Relaxed structures: C2/m ZnV2O6(10-1) on P63/mmc MoTe2(0001)

2 cells of ZnV2O6(10-1) on 6 of MoTe2(0001), with [010] along [11-20]; the film is strained by +2.6% and +1.4% in the plane and −1.2% along its normal. The learned potential PET-MAD placed the film on the substrate, for up to three pairs of terminations. DFT then relaxed up to 6 Å on each side of the interface, with the rest of the substrate held and the rest of the film rigid, and the same atoms of each slab alone.

The interface (24 Mo, 72 O, 48 Te, 24 V and 12 Zn atoms), relaxed in r2SCAN+rVV10:
180
Lattice="3.5458 0 0 0 18.4246 0 0 0 60.48" pbc="T T F"
Te 1.768 1.024 7.895
Te 3.541 4.094 7.895
Te 1.768 7.165 7.895
Te 3.541 10.236 7.895
Te 1.768 13.307 7.895
Te 3.541 16.378 7.895
Mo 3.539 2.048 9.685
Mo 1.766 5.119 9.685
Mo 3.539 8.19 9.685
Mo 1.766 11.26 9.685
Mo 3.539 14.331 9.685
Mo 1.766 17.402 9.685
Te 1.767 1.024 11.479
Te 3.54 4.094 11.479
Te 1.767 7.165 11.479
Te 3.54 10.236 11.479
Te 1.767 13.307 11.479
Te 3.54 16.377 11.479
Te 0 2.047 14.957
Te 1.773 5.118 14.957
Te 0 8.189 14.957
Te 1.773 11.259 14.957
Te 0 14.33 14.957
Te 1.773 17.401 14.957
Mo 1.773 1.024 16.752
Mo 0 4.094 16.752
Mo 1.773 7.165 16.752
Mo 0 10.236 16.752
Mo 1.773 13.307 16.752
Mo 0 16.377 16.752
Te 0 2.047 18.547
Te 1.773 5.118 18.547
Te 0 8.189 18.547
Te 1.773 11.259 18.547
Te 0 14.33 18.547
Te 1.773 17.401 18.547
Te 1.773 1.024 22.076
Te 0 4.094 22.076
Te 1.773 7.165 22.076
Te 0 10.236 22.076
Te 1.773 13.307 22.076
Te 0 16.377 22.076
Mo 0 2.047 23.872
Mo 1.773 5.118 23.872
Mo 0 8.189 23.872
Mo 1.773 11.259 23.872
Mo 0 14.33 23.872
Mo 1.773 17.401 23.872
Te 1.773 1.024 25.667
Te 0 4.094 25.667
Te 1.773 7.165 25.667
Te 0 10.236 25.667
Te 1.773 13.307 25.667
Te 0 16.377 25.667
Te 3.536 8.154 29.148
Te 1.812 11.219 29.147
Te 0.064 14.294 29.149
Te 1.808 17.369 29.148
Te 3.532 2.008 29.151
Te 1.735 5.081 29.153
Mo 1.764 0.985 30.947
Mo 3.503 4.049 30.946
Mo 1.753 7.137 30.943
Mo 0.034 10.197 30.944
Mo 1.842 13.261 30.941
Mo 0.045 16.349 30.941
Te 3.522 2.001 32.745
Te 1.717 5.089 32.709
Te 3.528 8.155 32.745
Te 1.823 11.214 32.74
Te 0.084 14.299 32.705
Te 1.816 17.364 32.744
O 1.255 3.314 35.444
O 0.578 12.529 35.443
O 3.093 5.306 35.57
O 2.286 14.52 35.57
O 1.283 0.625 35.874
O 0.552 9.84 35.875
V 1.174 5.302 36.065
V 0.66 14.514 36.066
O 1.392 7.106 36.164
O 0.441 16.317 36.166
Zn 3.17 8.095 36.391
Zn 2.209 17.306 36.393
V 1.188 2.109 36.609
V 0.646 11.324 36.609
O 2.931 2.289 37.18
O 2.449 11.503 37.181
O 1.149 4.771 37.619
O 0.688 13.98 37.619
O 2.702 8.789 38.218
O 2.677 18.001 38.22
O 1.102 1.896 38.641
O 0.733 11.11 38.641
V 2.863 2.117 39.198
O 2.73 6.337 39.182
V 2.517 11.33 39.198
O 2.648 15.548 39.182
Zn 0.903 5.07 39.475
Zn 0.917 14.28 39.476
O 2.854 3.683 39.703
V 2.698 7.926 39.652
O 2.527 12.897 39.704
V 2.682 17.136 39.653
O 0.925 8.135 40.188
O 0.909 17.346 40.188
O 2.69 1.181 40.597
O 2.69 10.393 40.597
O 0.917 5.428 41.328
O 0.917 14.64 41.328
O 2.689 7.655 41.711
O 2.689 16.867 41.711
O 0.917 2.915 42.157
V 0.915 7.841 42.245
O 0.917 12.127 42.157
V 0.915 17.054 42.245
Zn 2.694 1.54 42.482
Zn 2.694 10.753 42.482
V 0.918 4.46 42.718
V 0.918 13.672 42.718
O 0.916 0.176 42.801
O 0.916 9.389 42.801
O 2.691 4.645 43.254
O 2.691 13.858 43.254
O 0.917 6.875 43.636
O 0.917 16.088 43.636
O 2.69 1.91 44.367
O 2.69 11.123 44.367
O 0.917 4.137 44.749
O 0.917 13.35 44.749
O 2.69 8.609 45.195
O 2.69 17.822 45.195
V 2.688 4.324 45.284
V 2.688 13.536 45.284
Zn 0.921 7.235 45.521
Zn 0.921 16.447 45.521
V 2.691 0.942 45.756
O 2.689 5.871 45.84
V 2.691 10.154 45.756
O 2.689 15.083 45.84
O 0.918 1.128 46.292
O 0.918 10.34 46.292
O 2.69 3.358 46.674
O 2.69 12.57 46.674
O 0.917 7.605 47.405
O 0.917 16.817 47.405
O 2.689 0.641 47.806
O 2.689 9.853 47.806
V 0.912 0.848 48.339
O 0.917 5.1 48.282
V 0.912 10.06 48.339
O 0.917 14.312 48.282
Zn 2.814 3.77 48.506
Zn 2.814 12.982 48.506
O 0.901 2.421 48.842
V 0.923 6.665 48.818
O 0.901 11.633 48.842
V 0.923 15.877 48.818
O 2.701 6.904 49.352
O 2.701 16.116 49.352
O 0.932 9.181 49.773
O 0.932 18.393 49.773
O 2.58 4.042 50.356
O 2.58 13.254 50.356
O 0.93 6.451 50.826
O 0.93 15.663 50.826
V 2.704 6.626 51.405
V 2.704 15.838 51.405
Zn 0.994 0.94 51.485
Zn 0.994 10.152 51.485
O 2.768 1.699 51.822
O 2.768 10.912 51.822
V 2.579 3.577 51.925
V 2.579 12.789 51.925
O 2.688 8.05 52.135
O 2.688 17.263 52.135
O 0.95 3.453 52.415
O 0.95 12.666 52.415
O 2.749 5.364 52.584
O 2.749 14.576 52.584

The strained slab of C2/m ZnV2O6(10-1) alone (72 O, 24 V and 12 Zn atoms), relaxed in r2SCAN+rVV10:
108
Lattice="3.5458 0 0 0 18.4246 0 0 0 30.24" pbc="T T F"
O 1.227 3.339 6.531
O 0.614 12.553 6.533
O 3.036 5.317 6.611
O 2.351 14.53 6.613
O 1.292 0.629 6.994
O 0.548 9.842 6.992
V 1.105 5.296 7.15
V 0.736 14.508 7.152
O 1.354 7.105 7.27
O 0.487 16.318 7.272
Zn 3.149 8.095 7.539
Zn 2.24 17.307 7.539
V 1.174 2.125 7.691
V 0.666 11.337 7.691
O 2.916 2.311 8.277
O 2.471 11.523 8.277
O 1.063 4.793 8.709
O 0.775 14.006 8.711
O 2.692 8.81 9.341
O 2.696 18.026 9.341
O 1.088 1.909 9.738
O 0.753 11.12 9.736
V 2.847 2.126 10.293
O 2.72 6.346 10.284
V 2.539 11.338 10.293
O 2.671 15.562 10.283
Zn 0.931 5.061 10.582
Zn 0.938 14.279 10.581
O 2.833 3.698 10.796
V 2.694 7.93 10.765
O 2.555 12.909 10.797
V 2.695 17.145 10.765
O 0.924 8.139 11.299
O 0.919 17.354 11.299
O 2.694 1.196 11.701
O 2.694 10.409 11.701
O 0.921 5.444 12.432
O 0.921 14.656 12.432
O 2.694 7.67 12.815
O 2.694 16.883 12.815
O 0.922 2.93 13.261
V 0.92 7.857 13.35
O 0.922 12.143 13.261
V 0.92 17.069 13.35
Zn 2.698 1.556 13.586
Zn 2.698 10.768 13.586
V 0.922 4.475 13.822
V 0.922 13.687 13.822
O 0.921 0.192 13.905
O 0.921 9.404 13.905
O 2.695 4.661 14.358
O 2.695 13.873 14.358
O 0.921 6.891 14.74
O 0.921 16.103 14.74
O 2.694 1.926 15.471
O 2.694 11.138 15.471
O 0.921 4.153 15.853
O 0.921 13.365 15.853
O 2.695 8.625 16.299
O 2.695 17.837 16.299
V 2.693 4.339 16.388
V 2.693 13.551 16.388
Zn 0.925 7.25 16.625
Zn 0.925 16.463 16.625
V 2.695 0.957 16.86
O 2.694 5.887 16.944
V 2.695 10.169 16.86
O 2.694 15.099 16.944
O 0.922 1.143 17.396
O 0.922 10.355 17.396
O 2.694 3.373 17.778
O 2.694 12.585 17.778
O 0.921 7.62 18.509
O 0.921 16.833 18.509
O 2.693 0.656 18.91
O 2.693 9.868 18.91
V 0.917 0.863 19.443
O 0.922 5.115 19.386
V 0.917 10.075 19.443
O 0.922 14.328 19.386
Zn 2.818 3.785 19.61
Zn 2.818 12.998 19.61
O 0.905 2.436 19.946
V 0.927 6.681 19.922
O 0.905 11.649 19.946
V 0.927 15.893 19.922
O 2.705 6.919 20.456
O 2.705 16.131 20.456
O 0.937 9.196 20.877
O 0.937 18.409 20.877
O 2.584 4.057 21.46
O 2.584 13.269 21.46
O 0.935 6.467 21.93
O 0.935 15.679 21.93
V 2.708 6.642 22.509
V 2.708 15.854 22.509
Zn 0.999 0.956 22.589
Zn 0.999 10.168 22.589
O 2.772 1.715 22.926
O 2.772 10.927 22.926
V 2.584 3.592 23.029
V 2.584 12.805 23.029
O 2.692 8.066 23.239
O 2.692 17.278 23.239
O 0.954 3.469 23.518
O 0.954 12.681 23.518
O 2.753 5.379 23.688
O 2.753 14.591 23.688
